Relaxed structures from a DFT study of S on Te's site at the coherent twin boundary on (111) in ZnTe (F-43m)

They can include metastable forms and reference structures, such as a clean host or a free molecule. Learned potentials proposed many of the starting structures, and made any amorphous part.

A guest at one site (STe119Zn120), relaxed in r2SCAN:
240
Lattice="12.9704 -7.4884 0 0 14.9769 0 0 0 35.3345" pbc="T T T"
Zn 0.002 0.001 0.227
Te 10.844 -3.798 2.633
Te 6.481 -3.739 2.63
S 0.001 0.001 2.633
Te 4.261 0.001 2.633
Te 8.649 0.001 2.638
Te 2.13 3.69 2.633
Te 6.494 3.75 2.63
Te 10.841 3.801 2.633
Te 0.002 7.483 2.63
Te 4.325 7.49 2.638
Te 8.713 7.489 2.632
Te 2.133 11.29 2.632
Zn 1.972 -1.136 3.433
Zn 0.002 2.275 3.433
Zn 11.001 6.351 3.434
Zn 8.648 -4.99 3.501
Zn 10.819 -1.281 3.506
Zn 6.453 -1.236 3.505
Zn 4.327 2.499 3.501
Zn 8.674 2.521 3.505
Zn 2.156 6.207 3.505
Zn 6.521 6.253 3.505
Zn 0.002 9.985 3.501
Zn 4.3 10.01 3.506
Te 2.13 -1.227 6.099
Te 0.002 2.459 6.1
Te 10.844 6.261 6.099
Te 8.65 -4.991 6.15
Te 10.808 -1.255 6.151
Te 6.48 -1.24 6.15
Te 4.324 2.497 6.151
Te 8.657 2.5 6.15
Te 2.166 6.233 6.15
Te 6.494 6.248 6.15
Te 0.002 9.988 6.151
Te 4.316 9.989 6.15
Zn 10.815 -6.242 7.039
Zn 4.299 -2.48 7.002
Zn 8.641 -2.498 7.038
Zn 2.159 1.247 7.04
Zn 10.817 1.245 7.037
Zn 6.488 1.257 7.037
Zn 0.002 4.964 7.001
Zn 4.333 4.991 7.038
Zn 8.674 5.009 7.002
Zn 2.157 8.734 7.037
Zn 6.486 8.746 7.037
Zn 0.002 12.489 7.04
Te 10.809 -6.239 9.694
Te 4.313 -2.489 9.67
Te 8.642 -2.495 9.695
Te 2.162 1.249 9.694
Te 10.811 1.244 9.695
Te 6.488 1.253 9.695
Te 0 4.98 9.67
Te 4.329 4.994 9.695
Te 8.659 5 9.67
Te 2.16 8.733 9.695
Te 6.483 8.741 9.694
Te 0 12.481 9.695
Zn 8.646 -4.991 10.582
Zn 10.813 -1.256 10.574
Zn 2.16 -1.246 10.583
Zn 6.476 -1.247 10.574
Zn 0 2.495 10.584
Zn 4.325 2.497 10.582
Zn 8.652 2.505 10.574
Zn 2.157 6.233 10.574
Zn 6.495 6.242 10.574
Zn 10.811 6.242 10.583
Zn 0 9.984 10.582
Zn 4.319 9.993 10.574
Te 8.646 -4.992 13.229
Te 10.81 -1.25 13.223
Te 2.162 -1.248 13.23
Te 6.482 -1.248 13.223
Te 0 2.496 13.23
Te 4.323 2.497 13.23
Te 8.648 2.499 13.223
Te 2.159 6.238 13.223
Te 6.488 6.24 13.223
Te 10.809 6.241 13.229
Te 0 9.984 13.23
Te 4.322 9.988 13.223
Zn 6.484 -3.743 14.112
Zn 10.808 -3.744 14.114
Zn 0 0 14.114
Zn 4.323 0 14.114
Zn 8.646 0 14.104
Zn 2.162 3.744 14.114
Zn 6.486 3.745 14.112
Zn 10.808 3.744 14.114
Zn 0 7.487 14.112
Zn 4.323 7.488 14.103
Zn 8.647 7.489 14.114
Zn 2.161 11.232 14.114
Te 6.484 -3.744 16.762
Te 10.808 -3.744 16.763
Te -0.001 0 16.764
Te 4.323 0 16.763
Te 8.646 0 16.756
Te 2.161 3.744 16.763
Te 6.485 3.744 16.762
Te 10.808 3.743 16.763
Te -0.001 7.487 16.762
Te 4.323 7.488 16.756
Te 8.646 7.488 16.763
Te 2.161 11.232 16.763
Zn 10.808 -6.241 17.649
Zn 4.323 -2.497 17.648
Zn 8.645 -2.495 17.647
Zn 2.161 1.248 17.649
Zn 6.486 1.247 17.647
Zn 10.807 1.246 17.647
Zn -0.001 4.992 17.649
Zn 4.323 4.993 17.647
Zn 8.646 4.992 17.648
Zn 2.162 8.735 17.647
Zn 6.483 8.736 17.647
Zn -0.001 12.48 17.649
Te 10.808 -6.241 20.298
Te 4.323 -2.497 20.298
Te 8.646 -2.496 20.297
Te 2.161 1.247 20.298
Te 6.485 1.247 20.297
Te 10.807 1.247 20.297
Te -0.001 4.991 20.298
Te 4.323 4.992 20.297
Te 8.646 4.992 20.298
Te 2.162 8.735 20.297
Te 6.484 8.736 20.297
Te -0.001 12.48 20.298
Zn 8.646 -4.993 21.181
Zn 2.161 -1.249 21.184
Zn 6.484 -1.249 21.184
Zn 10.808 -1.249 21.184
Zn -0.001 2.495 21.184
Zn 4.323 2.496 21.182
Zn 8.646 2.496 21.184
Zn 2.161 6.239 21.184
Zn 6.485 6.24 21.184
Zn 10.808 6.24 21.183
Zn -0.001 9.983 21.181
Zn 4.323 9.984 21.184
Te 8.647 -4.994 23.831
Te 6.484 -1.25 23.833
Te 2.161 -1.249 23.833
Te 10.809 -1.249 23.833
Te -0.001 2.495 23.833
Te 4.322 2.495 23.831
Te 8.646 2.496 23.833
Te 2.16 6.239 23.833
Te 6.485 6.238 23.833
Te 10.808 6.239 23.832
Te -0.001 9.984 23.831
Te 4.323 9.985 23.833
Zn 10.808 -3.746 24.724
Zn 4.322 -0.001 24.724
Zn 8.646 -0.001 24.72
Zn 2.161 3.743 24.724
Zn 6.482 3.742 24.725
Zn 10.808 3.743 24.724
Zn -0.001 7.49 24.725
Zn 4.323 7.487 24.72
Zn 8.647 7.488 24.724
Zn 2.16 11.232 24.724
Zn 6.487 11.23 24.725
Zn -0.001 14.976 24.723
Te 6.493 -3.749 27.385
Te 10.81 -3.745 27.383
Te 0 -0.001 27.382
Te 4.323 -0.002 27.383
Te 8.647 -0.001 27.378
Te 2.16 3.743 27.384
Te 6.477 3.739 27.385
Te 10.808 3.745 27.383
Te 0 7.497 27.385
Te 4.323 7.488 27.378
Te 8.648 7.486 27.383
Te 2.162 11.233 27.383
Zn 8.655 -4.998 28.284
Zn 6.487 -1.251 28.267
Zn 2.16 -1.248 28.274
Zn 10.81 -1.247 28.267
Zn 0 2.494 28.274
Zn 4.316 2.491 28.284
Zn 8.645 2.495 28.267
Zn 2.161 6.242 28.267
Zn 6.484 6.238 28.267
Zn 10.81 6.241 28.273
Zn 0 9.993 28.284
Zn 4.326 9.984 28.267
Te 8.665 -5.003 30.935
Te 6.489 -1.251 30.913
Te 2.162 -1.248 30.922
Te 10.81 -1.244 30.913
Te 0.001 2.495 30.923
Te 4.306 2.486 30.935
Te 8.643 2.495 30.913
Te 2.161 6.244 30.913
Te 6.483 6.237 30.913
Te 10.81 6.241 30.922
Te 0.001 10.005 30.935
Te 4.328 9.984 30.913
Zn 10.831 -6.253 31.836
Zn 4.327 -2.498 31.797
Zn 8.652 -2.498 31.797
Zn 2.141 1.236 31.837
Zn 6.482 1.245 31.797
Zn 10.809 1.253 31.796
Zn 0.001 4.995 31.797
Zn 4.32 4.99 31.797
Zn 8.645 4.991 31.797
Zn 2.163 8.741 31.797
Zn 6.49 8.734 31.796
Zn 0.001 12.506 31.835
Te 4.322 -2.493 34.442
Te 8.651 -2.496 34.444
Te 6.484 1.247 34.444
Te 10.81 1.252 34.444
Te 0.002 4.991 34.442
Te 4.322 4.992 34.444
Te 8.651 4.995 34.442
Te 2.164 8.741 34.444
Te 6.489 8.736 34.443
Te 10.847 -6.26 34.497
Te 2.127 1.228 34.497
Te 0.001 12.524 34.496
Zn 6.485 -3.742 35.318
Zn 10.808 -3.749 35.325
Zn 4.321 0.006 35.326
Zn 8.649 0.001 35.327
Zn 2.166 3.739 35.325
Zn 6.489 3.746 35.318
Zn 10.817 3.746 35.325
Zn 0.002 7.487 35.318
Zn 4.325 7.49 35.327
Zn 8.653 7.495 35.325
Zn 2.157 11.235 35.325

A guest at one site (STe119Zn120), relaxed in r2SCAN:
240
Lattice="12.9704 -7.4884 0 0 14.9769 0 0 0 35.3345" pbc="T T T"
Te 6.485 -3.744 2.635
Te 10.808 -3.744 2.634
Te -0.001 0 2.635
Te 4.323 0 2.635
Te 8.646 0 2.639
Te 2.161 3.745 2.634
Te 6.484 3.744 2.635
Te 10.808 3.745 2.635
Te -0.001 7.49 2.635
Te 4.323 7.489 2.639
Te 8.646 7.488 2.634
Te 2.161 11.233 2.635
Zn 8.647 -4.993 3.52
Zn 2.161 -1.248 3.52
Zn 6.483 -1.249 3.523
Zn 10.81 -1.249 3.522
Zn -0.001 2.497 3.52
Zn 4.322 2.496 3.52
Zn 8.646 2.498 3.522
Zn 2.159 6.24 3.522
Zn 6.486 6.24 3.522
Zn 10.808 6.24 3.52
Zn -0.001 9.986 3.521
Zn 4.323 9.987 3.523
Te 8.648 -4.993 6.169
Te 10.811 -1.251 6.172
Te 2.159 -1.247 6.17
Te 6.48 -1.249 6.172
Te -0.001 2.495 6.169
Te 4.321 2.495 6.169
Te 8.646 2.501 6.172
Te 2.157 6.238 6.172
Te 6.488 6.239 6.172
Te 10.809 6.241 6.169
Te -0.001 9.987 6.169
Te 4.322 9.989 6.172
Zn 10.81 -6.241 7.062
Zn 4.316 -2.493 7.073
Zn 8.645 -2.496 7.056
Zn 2.159 1.247 7.062
Zn 6.485 1.249 7.056
Zn 10.808 1.248 7.056
Zn -0.001 4.986 7.073
Zn 4.323 4.993 7.056
Zn 8.652 4.996 7.073
Zn 2.16 8.736 7.056
Zn 6.483 8.737 7.056
Zn -0.001 12.484 7.062
Te 10.807 -6.241 9.722
Te 4.305 -2.486 9.736
Te 8.642 -2.495 9.713
Te 12.969 -2.517 9.735
Te 2.16 1.247 9.722
Te 10.809 1.244 9.713
Te 6.486 1.251 9.713
Te 4.326 4.992 9.713
Te 8.663 5.002 9.735
Te 2.159 8.732 9.714
Te 6.481 8.74 9.713
Te -0.001 12.481 9.722
Zn 8.643 -4.991 10.602
Zn 12.969 -5.018 10.639
Zn 10.807 -1.253 10.602
Zn 2.139 -1.236 10.64
Zn 6.48 -1.246 10.602
Zn 4.324 2.497 10.602
Zn 8.65 2.498 10.601
Zn 12.969 2.493 10.603
Zn 2.161 6.235 10.602
Zn 6.487 6.243 10.601
Zn 10.829 6.253 10.639
Zn 4.318 9.986 10.602
Te 8.649 -4.994 13.245
Te 10.807 -1.251 13.247
Te 6.482 -1.247 13.247
Te 4.32 2.494 13.245
Te 8.649 2.497 13.247
Te 2.162 6.237 13.247
Te 6.487 6.242 13.246
Te 0 9.987 13.245
Te 4.32 9.985 13.247
Te 2.124 -1.228 13.299
Te 0 2.453 13.298
Te 10.843 6.261 13.298
Zn 6.487 -3.746 14.121
Zn 10.816 -3.746 14.127
Zn 4.319 -0.006 14.128
Zn 8.646 0 14.13
Zn 2.154 3.743 14.127
Zn 6.482 3.742 14.12
Zn 10.805 3.75 14.127
Zn -0.001 7.49 14.121
Zn 4.323 7.487 14.131
Zn 8.65 7.483 14.128
Zn 2.164 11.238 14.128
Zn 12.968 7.487 14.361
Te 10.84 -3.799 16.769
Te 6.492 -3.748 16.768
S 0 0 16.768
Te 4.259 0 16.77
Te 8.648 0 16.776
Te 2.131 3.688 16.769
Te 6.479 3.74 16.767
Te 10.841 3.8 16.769
Te 0.001 7.496 16.768
Te 4.324 7.488 16.776
Te 8.712 7.489 16.77
Te 2.13 11.288 16.77
Zn 11.002 -6.349 17.568
Zn 4.326 -2.497 17.64
Zn 8.673 -2.52 17.643
Zn 1.97 1.137 17.568
Zn 6.452 1.237 17.642
Zn 10.818 1.283 17.643
Zn 0.001 4.994 17.639
Zn 4.298 4.968 17.643
Zn 8.645 4.991 17.639
Zn 6.52 8.726 17.643
Zn 2.155 8.771 17.643
Zn 0 12.702 17.568
Te 10.843 -6.259 20.235
Te 2.129 1.229 20.235
Te 0.002 12.52 20.235
Te 4.325 -2.496 20.29
Te 8.657 -2.499 20.289
Te 6.48 1.242 20.288
Te 10.809 1.257 20.288
Te 0.002 4.992 20.29
Te 4.317 4.989 20.288
Te 8.649 4.993 20.289
Te 2.165 8.746 20.289
Te 6.494 8.731 20.288
Zn 8.675 -5.007 21.135
Zn 4.298 2.481 21.135
Zn 0.002 10.015 21.135
Zn 6.489 -1.255 21.171
Zn 2.158 -1.245 21.17
Zn 10.816 -1.242 21.171
Zn 0.001 2.49 21.17
Zn 8.641 2.498 21.17
Zn 2.158 6.246 21.171
Zn 6.485 6.234 21.17
Zn 10.816 6.244 21.17
Zn 4.332 9.986 21.171
Te 8.662 -4.999 23.793
Te 6.489 -1.25 23.818
Te 2.162 -1.247 23.814
Te 10.812 -1.244 23.818
Te 0.002 2.495 23.815
Te 4.313 2.489 23.793
Te 8.645 2.496 23.817
Te 2.162 6.244 23.818
Te 6.485 6.238 23.817
Te 10.812 6.241 23.814
Te 0.002 10 23.793
Te 4.329 9.984 23.818
Zn 6.499 -3.751 24.696
Zn 10.811 -3.744 24.702
Zn 0.002 0.001 24.707
Zn 4.325 0 24.702
Zn 8.649 0 24.707
Zn 2.163 3.745 24.703
Zn 6.475 3.737 24.695
Zn 10.81 3.745 24.702
Zn 0.002 7.503 24.696
Zn 4.325 7.489 24.707
Zn 8.649 7.488 24.702
Zn 2.164 11.234 24.702
Te 6.49 -3.747 27.357
Te 10.81 -3.744 27.362
Te 0.001 0 27.365
Te 4.325 0 27.361
Te 8.648 0 27.365
Te 2.163 3.745 27.362
Te 6.482 3.742 27.357
Te 10.81 3.744 27.361
Te 0.001 7.493 27.357
Te 4.324 7.488 27.365
Te 8.648 7.488 27.361
Te 2.163 11.233 27.361
Zn 6.486 -1.25 28.25
Zn 8.646 2.497 28.25
Zn 6.486 6.238 28.25
Zn 4.327 9.986 28.25
Zn 8.649 -4.993 28.253
Zn 2.164 -1.248 28.252
Zn 10.812 -1.247 28.25
Zn 0.001 2.497 28.252
Zn 4.323 2.495 28.253
Zn 2.161 6.242 28.25
Zn 10.809 6.24 28.252
Zn 0.001 9.986 28.253
Te 8.647 -4.993 30.901
Te 2.162 -1.248 30.899
Te 6.485 -1.249 30.898
Te 10.81 -1.248 30.898
Te 0 2.496 30.9
Te 4.324 2.496 30.9
Te 8.647 2.497 30.898
Te 2.161 6.241 30.898
Te 6.486 6.239 30.898
Te 10.809 6.24 30.899
Te 0 9.985 30.901
Te 4.324 9.985 30.898
Zn 10.809 -6.241 31.785
Zn 4.324 -2.496 31.785
Zn 8.648 -2.496 31.784
Zn 2.162 1.248 31.785
Zn 6.486 1.247 31.784
Zn 10.808 1.248 31.784
Zn 0 4.993 31.785
Zn 4.323 4.993 31.784
Zn 8.647 4.992 31.785
Zn 2.163 8.736 31.784
Zn 6.485 8.736 31.784
Zn 0 12.481 31.785
Te 10.808 -6.24 34.434
Te 4.324 -2.496 34.434
Te 8.647 -2.495 34.434
Te 2.161 1.248 34.434
Te 6.485 1.248 34.434
Te 10.808 1.248 34.434
Te 0 4.993 34.434
Te 4.323 4.993 34.434
Te 8.646 4.992 34.434
Te 2.162 8.736 34.435
Te 6.484 8.736 34.434
Te 0 12.481 34.434
Zn 6.485 -3.745 35.32
Zn 10.808 -3.744 35.32
Zn 0 0 35.32
Zn 4.323 0 35.32
Zn 8.647 0 35.323
Zn 2.161 3.745 35.32
Zn 6.484 3.744 35.32
Zn 10.808 3.744 35.32
Zn 0 7.489 35.32
Zn 4.323 7.489 35.324
Zn 8.647 7.488 35.319
Zn 2.162 11.233 35.32
